Relaxed structures: I4/mmm NbPd3(001) on I4/mcm Mo2B(001)

2 cells of NbPd3(001) on 1 of Mo2B(001), with [1-10] along [010]; the film is strained by +0.4% and +0.4% in the plane and −0.3% along its normal. The learned potential PET-MAD placed the film on the substrate, for up to three pairs of terminations. DFT then relaxed up to 6 Å on each side of the interface, with the rest of the substrate held and the rest of the film rigid, and the same atoms of each slab alone.

The strained slab of I4/mmm NbPd3(001) alone (6 Nb and 18 Pd atoms), relaxed in r2SCAN+rVV10:
24
Lattice="5.5335 0 0 0 5.5335 0 0 0 23.04" pbc="T T F"
Pd 3.056 2.054 6.63
Pd 0.289 4.821 6.63
Nb 0.295 2.053 6.665
Nb 3.062 4.819 6.665
Pd 1.676 0.67 8.599
Pd 4.442 0.67 8.599
Pd 1.675 3.437 8.599
Pd 4.442 3.436 8.599
Pd 0.292 2.053 10.594
Nb 3.059 2.053 10.622
Nb 0.292 4.82 10.622
Pd 3.059 4.819 10.594
Pd 1.676 0.669 12.568
Pd 4.442 0.669 12.569
Pd 1.675 3.436 12.569
Pd 4.443 3.436 12.568
Nb 0.296 2.056 14.591
Pd 3.057 2.054 14.569
Pd 0.29 4.82 14.569
Nb 3.062 4.823 14.591
Pd 1.677 0.671 16.429
Pd 4.444 0.671 16.428
Pd 1.677 3.438 16.428
Pd 4.443 3.437 16.429

The interface (10 B, 20 Mo, 6 Nb and 18 Pd atoms), relaxed in r2SCAN+rVV10:
54
Lattice="5.5335 0 0 0 5.5335 0 0 0 35.84" pbc="T T F"
Mo 3.805 0.825 7.075
Mo 0.818 1.728 7.072
Mo 4.71 3.8 7.078
Mo 1.728 4.716 7.074
B 2.761 2.766 7.756
B 5.532 5.533 8.387
Mo 1.859 0.998 9.348
Mo 4.535 1.86 9.349
Mo 0.994 3.673 9.349
Mo 3.671 4.54 9.35
B 5.533 5.533 10.411
B 2.768 2.767 10.635
Mo 3.706 0.94 11.73
Mo 0.94 1.827 11.73
Mo 4.594 3.706 11.73
Mo 1.827 4.594 11.73
B 2.767 2.767 12.826
B 0 0 13.007
Mo 1.844 0.961 14.092
Mo 4.568 1.844 14.11
Mo 0.965 3.689 14.109
Mo 3.689 4.573 14.092
B 0 0 15.187
B 2.767 2.767 15.415
Mo 0.904 1.824 16.426
Mo 4.629 3.709 16.425
Mo 3.705 0.901 16.459
Mo 1.827 4.632 16.459
B 2.767 2.766 17.451
B 0 0 17.586
Pd 1.774 1.012 18.759
Pd 3.76 4.52 18.76
Nb 4.453 1.697 18.923
Nb 1.08 3.835 18.923
Pd 0 0 20.954
Pd 2.766 2.766 20.959
Pd 2.767 0 21.087
Pd 0 2.767 21.099
Nb 1.409 1.355 22.947
Nb 4.124 4.177 22.947
Pd 4.151 1.385 22.982
Pd 1.382 4.148 22.982
Pd 0 0 24.942
Pd 2.767 2.767 24.942
Pd 5.533 2.766 24.943
Pd 2.766 5.533 24.943
Pd 1.381 1.384 26.943
Pd 4.148 4.151 26.943
Nb 4.153 1.386 26.965
Nb 1.387 4.153 26.965
Pd 0.001 0.001 28.803
Pd 2.768 0.002 28.802
Pd 0.002 2.768 28.802
Pd 2.768 2.768 28.803

The interface (10 B, 20 Mo, 6 Nb and 18 Pd atoms), relaxed in r2SCAN+rVV10:
54
Lattice="5.5335 0 0 0 5.5335 0 0 0 35.84" pbc="T T F"
B 2.768 2.764 6.847
B 0 5.533 6.848
Mo 1.824 0.943 7.527
Mo 4.588 1.823 7.527
Mo 0.943 3.709 7.527
Mo 3.711 4.589 7.525
B 2.768 2.766 8.694
B 0 5.533 8.693
Mo 3.714 0.945 9.866
Mo 0.946 1.821 9.867
Mo 4.587 3.715 9.866
Mo 1.819 4.586 9.867
B 0.001 0 11.064
B 2.767 2.766 11.06
Mo 1.851 0.95 12.239
Mo 4.577 1.847 12.245
Mo 0.955 3.687 12.243
Mo 3.691 4.573 12.245
B 0.001 5.532 13.284
B 2.771 2.763 13.586
Mo 3.751 0.89 14.618
Mo 0.874 1.798 14.599
Mo 4.647 3.774 14.62
Mo 1.794 4.658 14.604
B 2.781 2.79 15.576
B 5.522 0.007 16.089
Mo 1.901 0.97 16.86
Mo 0.994 3.598 16.907
Mo 4.471 1.875 17.002
Mo 3.667 4.466 17.038
Nb 0.211 0.243 18.84
Pd 2.973 0.458 19.218
Nb 2.566 3.145 19.195
Pd 5.293 3.132 19.236
Pd 1.298 1.742 21.162
Pd 1.318 4.547 21.16
Pd 4.086 4.549 21.229
Pd 4.096 1.775 21.259
Nb 2.694 0.383 23.15
Pd 2.676 3.149 23.132
Nb 5.469 3.155 23.148
Pd 5.48 0.378 23.153
Pd 1.315 1.765 25.122
Pd 4.082 1.766 25.122
Pd 1.315 4.533 25.122
Pd 4.081 4.532 25.122
Pd 2.697 0.383 27.123
Nb 5.468 0.386 27.145
Nb 2.702 3.152 27.145
Pd 5.463 3.15 27.123
Pd 1.317 1.768 28.982
Pd 4.083 1.767 28.983
Pd 1.316 4.534 28.983
Pd 4.083 4.534 28.982
